Relaxed structures from a DFT study of a Ge dangling bond (backed by three O) near the interface of GeO2 on Ge(001)

They can include metastable forms and reference structures, such as a clean host or a free molecule. Learned potentials proposed many of the starting structures, and made any amorphous part.

A reaction's end (Ge124H7O63, net moment 1 μB), relaxed in HSE06:
194
Lattice="11.3532 0 0 0 11.3532 0 0.4811 -0.3806 28.5721" pbc="T T T"
H 4.338 9.29 0.075
O 5.01 4.858 0.159
O 5.81 0.548 0.587
O 8.585 8.239 0.824
O 3.167 2.829 0.862
H 11.164 5.419 1.029
Ge 7.213 1.351 1.331
Ge 2.031 7.42 1.294
Ge 9.771 9.474 1.341
Ge 1.975 1.651 1.46
Ge 4.284 4.03 1.541
Ge 10.191 4.352 1.532
Ge 3.86 9.16 1.505
Ge 7.46 7.112 1.668
Ge 0.2 8.385 2.671
Ge 3.051 11.172 2.721
Ge 8.607 11.185 2.673
Ge 0.182 2.745 2.769
Ge 5.918 2.776 2.843
Ge 2.942 5.632 2.767
Ge 5.737 8.347 2.87
Ge 8.748 5.586 3.029
Ge 10.075 1.258 4.103
Ge 4.49 1.248 4.17
Ge 1.551 4.192 4.207
Ge 1.524 9.87 4.16
Ge 7.187 9.852 4.185
Ge 7.265 4.161 4.323
Ge 4.397 6.904 4.29
Ge 10.22 7.036 4.276
Ge 3.024 2.72 5.541
Ge 8.713 2.684 5.611
Ge 2.963 8.418 5.59
Ge 8.68 8.45 5.576
Ge 0.114 11.248 5.6
Ge 5.817 5.537 5.718
Ge 0.203 5.578 5.697
Ge 5.855 11.249 5.671
Ge 1.572 1.327 6.973
Ge 10.104 4.133 7.041
Ge 7.274 7.02 7.015
Ge 4.402 9.816 7.026
Ge 7.289 1.305 7.066
Ge 4.398 4.095 7.073
Ge 1.61 7.001 7.082
Ge 10.068 9.839 7.052
Ge 2.979 -0.095 8.401
Ge 0.185 2.726 8.444
Ge 8.672 5.578 8.416
Ge 5.845 8.412 8.445
Ge 8.68 -0.105 8.5
Ge 5.85 2.707 8.469
Ge 3.013 5.558 8.487
Ge 0.146 8.406 8.454
Ge 7.265 4.175 9.842
Ge 1.589 9.832 9.834
Ge 4.394 1.295 9.851
Ge 10.129 1.316 9.885
Ge 1.58 4.136 9.896
Ge 4.452 6.984 9.882
Ge 10.074 6.976 9.866
Ge 7.24 9.826 9.898
Ge 8.706 2.787 11.244
Ge 0.198 -0.129 11.276
Ge 5.775 -0.12 11.284
Ge 3.018 2.716 11.306
Ge 5.85 5.548 11.295
Ge 11.495 5.564 11.281
Ge 3.022 8.435 11.256
Ge 8.664 8.393 11.301
Ge 7.203 1.394 12.567
Ge 1.59 7.007 12.631
Ge 1.626 1.252 12.717
Ge 4.424 4.153 12.735
Ge 10.104 4.158 12.74
Ge 7.235 6.971 12.723
Ge 10.131 9.81 12.683
Ge 4.381 9.832 12.768
Ge 8.626 -0.033 13.882
Ge 5.854 2.719 14.136
Ge 11.569 2.683 14.078
Ge 2.966 5.605 14.08
Ge 5.781 8.366 14.144
Ge 11.589 8.387 14.118
Ge 8.679 5.601 14.15
Ge 2.991 -0.12 14.27
Ge 7.314 9.862 15.305
Ge 10.06 1.25 15.367
Ge 1.627 4.117 15.482
Ge 10.183 6.964 15.545
Ge 4.522 1.263 15.64
Ge 7.261 4.166 15.553
Ge 4.273 7.022 15.614
Ge 1.556 9.773 15.721
Ge 9.174 8.945 16.553
Ge 10.89 10.767 16.714
Ge 8.946 2.887 16.779
Ge 6.028 -0.223 16.893
Ge 3.337 3.032 16.901
Ge 11.352 5.266 16.875
Ge 5.641 5.454 16.868
O 10.099 4.098 17.297
Ge 2.954 8.401 17.276
O 4.496 4.245 17.491
H 6.918 0.629 17.796
H 0.595 5.648 18.209
O 6.394 6.413 18.161
O 8.43 8.812 18.164
O 10.808 0.139 18.344
O 8.455 2.168 18.323
O 2.54 2.46 18.372
Ge 4.708 9.723 18.381
O 2.1 7.437 18.569
O 10.691 7.491 19.337
O 3.973 11.066 19.262
O 6.747 3.904 19.568
O 5.525 8.723 19.6
Ge 6.368 7.203 19.72
Ge 9.207 8.384 19.659
O 1.104 9.727 19.673
Ge 8.248 3.021 19.821
Ge 0.968 7.995 19.793
Ge 11.079 10.778 19.901
Ge 2.617 2.954 20.04
O 9.636 3.997 20.178
O 3.857 4.151 20.272
O 1.122 3.741 20.428
O 7.966 7.45 20.423
O 9.723 9.832 20.499
Ge 5.507 4.407 20.711
Ge 3.982 0.227 20.913
O 5.638 6.133 20.905
O 11.511 0.695 20.973
O 2.882 1.562 21.047
O 8.036 1.916 21.151
O 5.601 0.709 21.341
Ge 10.974 3.892 21.287
O 1.246 7.585 21.464
O 3.522 10.236 21.909
Ge 6.577 1.921 22.11
O 10.927 5.416 22.08
O 5.884 3.526 22.171
Ge 11.255 1.093 22.648
O 10.716 2.741 22.559
O 5.694 8.418 22.593
Ge 0.441 6.73 22.771
Ge 4.435 9.503 23.191
O 10.066 0.008 23.266
O 3.402 2.857 23.635
O 10.461 7.539 23.612
O 1.302 0.987 23.679
O 6.969 1.542 23.747
O 7.715 6.429 23.705
Ge 6.129 7.184 23.777
O 1.726 6.269 23.861
O 4.689 6.159 23.971
H 4.026 3.412 24.113
O 3.251 8.626 24.121
O 5.05 10.822 24.152
Ge 3.197 6.936 24.548
Ge 2.106 2.23 24.603
Ge 9.248 6.717 24.601
O 7.931 10.382 24.645
Ge 6.569 0.12 24.659
Ge 9.543 -0.252 24.932
O 0.981 3.521 24.903
O 10.043 5.245 25.112
O 6.053 8.23 25.184
H 5.361 4.133 25.614
O 10.484 9.795 25.612
H 5.483 3.418 25.788
O 2.806 1.511 26.029
Ge 11.228 4.296 25.983
O 8.744 7.628 26.018
O 6.409 0.679 26.306
O 3.073 6.69 26.274
Ge 7.111 8.011 26.535
O 1.709 10.2 26.504
O 10.365 3 26.79
Ge 11.548 9.454 26.929
O 0.479 7.743 26.954
Ge 2.669 0.157 27.098
O 0.839 5.109 27.203
O 6.425 6.603 27.289
Ge 1.739 6.612 27.429
O 6.906 9.451 27.499
O 4.207 10.779 27.482
Ge 5.944 10.931 27.566
O 8.11 4.324 27.695
Ge 9.36 3.205 28.218
O 1.799 0.664 28.521
Ge 6.958 5.411 28.454
O 10.844 9.917 28.46
O 8.624 1.639 28.555

A reaction's end (Ge124H7O63, net moment 1 μB), relaxed in HSE06:
194
Lattice="11.3532 0 0 0 11.3532 0 0.4811 -0.3806 28.5721" pbc="T T T"
H 4.336 9.302 0.078
O 5.008 4.854 0.154
O 5.809 0.554 0.578
O 8.585 8.242 0.823
O 3.164 2.832 0.862
H 11.164 5.43 1.035
Ge 7.21 1.356 1.328
Ge 2.033 7.429 1.297
Ge 9.77 9.479 1.335
Ge 1.973 1.654 1.46
Ge 4.282 4.032 1.539
Ge 10.193 4.365 1.544
Ge 3.86 9.169 1.508
Ge 7.459 7.118 1.671
Ge 0.198 8.392 2.67
Ge 3.049 11.179 2.725
Ge 8.605 11.189 2.67
Ge 0.182 2.749 2.771
Ge 5.916 2.78 2.842
Ge 2.943 5.637 2.766
Ge 5.737 8.354 2.872
Ge 8.745 5.596 3.037
Ge 10.073 1.262 4.102
Ge 4.489 1.253 4.173
Ge 1.552 4.197 4.208
Ge 1.522 9.874 4.162
Ge 7.188 9.858 4.186
Ge 7.263 4.164 4.324
Ge 4.397 6.908 4.29
Ge 10.22 7.045 4.279
Ge 3.023 2.725 5.543
Ge 8.712 2.688 5.611
Ge 2.962 8.422 5.59
Ge 8.68 8.456 5.578
Ge 0.112 11.252 5.601
Ge 5.815 5.541 5.719
Ge 0.203 5.582 5.697
Ge 5.855 11.254 5.672
Ge 1.571 1.331 6.973
Ge 10.104 4.136 7.04
Ge 7.274 7.024 7.015
Ge 4.402 9.819 7.026
Ge 7.289 1.309 7.067
Ge 4.398 4.099 7.075
Ge 1.61 7.004 7.083
Ge 10.068 9.844 7.054
Ge 2.978 -0.092 8.401
Ge 0.184 2.729 8.444
Ge 8.672 5.581 8.416
Ge 5.844 8.415 8.445
Ge 8.68 -0.102 8.502
Ge 5.85 2.71 8.47
Ge 3.012 5.562 8.489
Ge 0.146 8.409 8.454
Ge 7.265 4.177 9.842
Ge 1.59 9.834 9.835
Ge 4.394 1.297 9.851
Ge 10.129 1.319 9.886
Ge 1.579 4.138 9.897
Ge 4.453 6.986 9.883
Ge 10.074 6.979 9.866
Ge 7.24 9.828 9.899
Ge 8.706 2.789 11.245
Ge 0.198 -0.127 11.276
Ge 5.775 -0.118 11.284
Ge 3.018 2.717 11.306
Ge 5.85 5.55 11.296
Ge 11.495 5.565 11.281
Ge 3.022 8.437 11.257
Ge 8.664 8.394 11.301
Ge 7.203 1.395 12.568
Ge 1.591 7.008 12.631
Ge 1.627 1.253 12.717
Ge 4.423 4.153 12.736
Ge 10.104 4.159 12.741
Ge 7.236 6.972 12.723
Ge 10.131 9.811 12.682
Ge 4.382 9.833 12.768
Ge 8.627 -0.032 13.881
Ge 5.853 2.719 14.136
Ge 11.571 2.684 14.078
Ge 2.966 5.605 14.081
Ge 5.782 8.367 14.144
Ge 11.589 8.386 14.117
Ge 8.68 5.602 14.152
Ge 2.991 -0.12 14.271
Ge 7.316 9.863 15.304
Ge 10.063 1.25 15.366
Ge 1.628 4.116 15.484
Ge 10.185 6.965 15.546
Ge 4.522 1.263 15.642
Ge 7.261 4.165 15.552
Ge 4.274 7.021 15.614
Ge 1.557 9.771 15.72
Ge 9.174 8.946 16.552
Ge 10.893 10.767 16.714
Ge 8.946 2.885 16.776
Ge 6.027 -0.225 16.893
Ge 3.336 3.031 16.904
Ge 11.351 5.265 16.876
Ge 5.642 5.453 16.868
O 10.095 4.101 17.294
Ge 2.953 8.397 17.276
O 4.498 4.244 17.492
H 6.915 0.626 17.799
H 0.593 5.641 18.213
O 6.394 6.412 18.162
O 8.429 8.811 18.162
O 10.821 0.137 18.344
O 8.459 2.164 18.32
O 2.54 2.462 18.376
Ge 4.708 9.719 18.381
O 2.1 7.426 18.564
O 10.688 7.484 19.333
O 3.976 11.065 19.261
O 6.757 3.903 19.566
O 5.525 8.72 19.601
Ge 6.37 7.202 19.721
Ge 9.208 8.383 19.656
O 1.11 9.712 19.671
Ge 8.256 3.016 19.818
Ge 0.968 7.981 19.789
Ge 11.091 10.771 19.899
Ge 2.624 2.951 20.045
O 9.649 3.985 20.179
O 3.865 4.147 20.27
O 1.132 3.736 20.446
O 7.967 7.451 20.423
O 9.728 9.831 20.493
Ge 5.516 4.403 20.708
Ge 3.99 0.221 20.913
O 5.643 6.128 20.906
O 11.537 0.683 20.97
O 2.895 1.56 21.052
O 8.041 1.909 21.146
O 5.609 0.702 21.341
Ge 10.978 3.873 21.298
O 1.242 7.562 21.459
O 3.529 10.23 21.907
Ge 6.584 1.916 22.108
O 10.926 5.392 22.103
O 5.891 3.522 22.168
Ge 11.274 1.07 22.646
O 10.712 2.712 22.56
O 5.694 8.405 22.59
Ge 0.437 6.718 22.773
Ge 4.442 9.496 23.189
O 10.115 -0.044 23.258
O 3.401 2.876 23.632
O 10.454 7.532 23.605
O 1.319 0.992 23.684
O 6.987 1.535 23.741
O 7.711 6.417 23.706
Ge 6.125 7.17 23.776
O 1.722 6.271 23.869
O 4.681 6.149 23.967
H 3.965 3.525 24.065
O 3.254 8.626 24.119
O 5.062 10.816 24.146
Ge 6.582 0.111 24.65
Ge 2.111 2.244 24.605
Ge 9.244 6.715 24.601
Ge 3.196 6.938 24.55
O 7.948 10.381 24.619
Ge 9.552 -0.282 24.898
O 0.978 3.528 24.907
O 10.043 5.247 25.12
O 6.048 8.22 25.18
O 10.468 9.784 25.611
H 9.541 0.989 25.722
H 5.59 3.715 25.723
O 2.81 1.53 26.033
Ge 11.234 4.309 25.992
O 8.736 7.62 26.019
O 6.43 0.668 26.297
O 3.079 6.697 26.278
Ge 7.104 8.007 26.533
O 1.693 10.226 26.484
O 10.374 3.019 26.812
Ge 11.542 9.463 26.916
O 0.489 7.755 26.952
Ge 2.668 0.167 27.091
O 0.849 5.12 27.209
O 6.414 6.607 27.297
Ge 1.747 6.625 27.433
O 6.902 9.449 27.494
O 4.206 10.782 27.466
Ge 5.944 10.932 27.558
O 8.109 4.335 27.697
Ge 9.36 3.223 28.234
O 1.802 0.662 28.521
Ge 6.953 5.417 28.459
O 10.841 9.921 28.453
O 8.627 1.653 28.561
